Relaxed structures: PtSTe on HfNCl

In the stack, the two sheets are strained by up to about 3% to share a cell.

The stack (Cl26Hf26N26Pt12S12Te12), relaxed in r2SCAN+rVV10:
114
Lattice="12.9306 0 0 -6.4653 11.1983 0 0 0 26.5675" pbc="T T F"
Cl 1.989 0.573 7.017
Cl 11.439 1.436 7.017
Cl 7.959 2.298 7.017
Cl 4.476 3.157 7.017
Cl 0.996 4.019 7.018
Cl -2.486 4.881 7.018
Cl 6.961 5.743 7.017
Cl 3.481 6.605 7.018
Cl 0 7.465 7.017
Cl -3.482 8.326 7.018
Cl 5.967 9.189 7.017
Cl 2.487 10.051 7.018
Cl -0.995 10.911 7.018
Hf 0 0 8.809
Hf 9.45 0.861 8.808
Hf 5.968 1.722 8.807
Hf 2.486 2.584 8.808
Hf -0.994 3.446 8.808
Hf 8.455 4.307 8.808
Hf 4.973 5.169 8.808
Hf 1.492 6.03 8.808
Hf -1.989 6.892 8.808
Hf 7.46 7.753 8.809
Hf 3.979 8.614 8.809
Hf 0.498 9.475 8.808
Hf -2.984 10.337 8.809
N 7.46 0.287 9.251
N 3.978 1.149 9.252
N 0.497 2.01 9.252
N 9.947 2.871 9.252
N 6.465 3.733 9.25
N 2.983 4.594 9.252
N -0.498 5.456 9.252
N 8.952 6.318 9.252
N 5.471 7.178 9.252
N 1.99 8.039 9.252
N -1.491 8.902 9.252
N -4.973 9.763 9.252
N 4.476 10.623 9.252
N 0 0 10.961
N 9.45 0.861 10.96
N 5.968 1.722 10.958
N 2.485 2.584 10.961
N -0.994 3.447 10.961
N 8.455 4.309 10.959
N 4.972 5.168 10.959
N 1.492 6.03 10.961
N -1.989 6.892 10.961
N 7.46 7.753 10.962
N 3.979 8.613 10.962
N 0.498 9.474 10.96
N -2.984 10.336 10.961
Hf 7.46 0.287 11.396
Hf 3.979 1.148 11.398
Hf 0.497 2.01 11.4
Hf 9.947 2.872 11.397
Hf 6.465 3.733 11.395
Hf 2.983 4.594 11.399
Hf -0.497 5.456 11.4
Hf 8.952 6.317 11.399
Hf 5.47 7.178 11.4
Hf 1.99 8.039 11.4
Hf -1.491 8.901 11.399
Hf -4.973 9.763 11.401
Hf 4.476 10.624 11.4
Cl 1.99 0.569 13.202
Cl 11.442 1.441 13.199
Cl 7.958 2.303 13.184
Cl 4.477 3.149 13.19
Cl 0.993 4.018 13.204
Cl -2.491 4.886 13.197
Cl 6.952 5.741 13.192
Cl 3.481 6.601 13.201
Cl 0.002 7.466 13.203
Cl -3.483 8.327 13.203
Cl 5.966 9.191 13.204
Cl 2.493 10.053 13.198
Cl -0.989 10.909 13.193
Te 4.616 0.173 16.902
Te 11.083 0.167 16.897
Te 1.387 2.04 16.896
Te 7.852 2.035 16.909
Te -1.842 3.899 16.899
Te 4.621 3.908 16.904
Te 1.387 5.771 16.894
Te 7.858 5.769 16.902
Te -1.844 7.635 16.895
Te 4.621 7.637 16.896
Te -5.077 9.502 16.893
Te 1.384 9.5 16.898
Pt 0.31 0.17 18.356
Pt 6.773 0.168 18.362
Pt 3.541 2.039 18.361
Pt 10.01 2.035 18.362
Pt 0.312 3.904 18.36
Pt 6.776 3.904 18.364
Pt -2.921 5.768 18.359
Pt 3.541 5.771 18.36
Pt 0.309 7.635 18.359
Pt 6.776 7.637 18.358
Pt -2.923 9.502 18.359
Pt 3.542 9.502 18.359
S 2.464 0.17 19.578
S 8.93 0.169 19.579
S -0.765 2.036 19.58
S 5.697 2.036 19.582
S 2.464 3.905 19.581
S 8.933 3.903 19.582
S -0.766 5.769 19.58
S 5.697 5.772 19.58
S -3.999 7.635 19.579
S 2.464 7.636 19.581
S -0.77 9.5 19.581
S 5.697 9.502 19.579
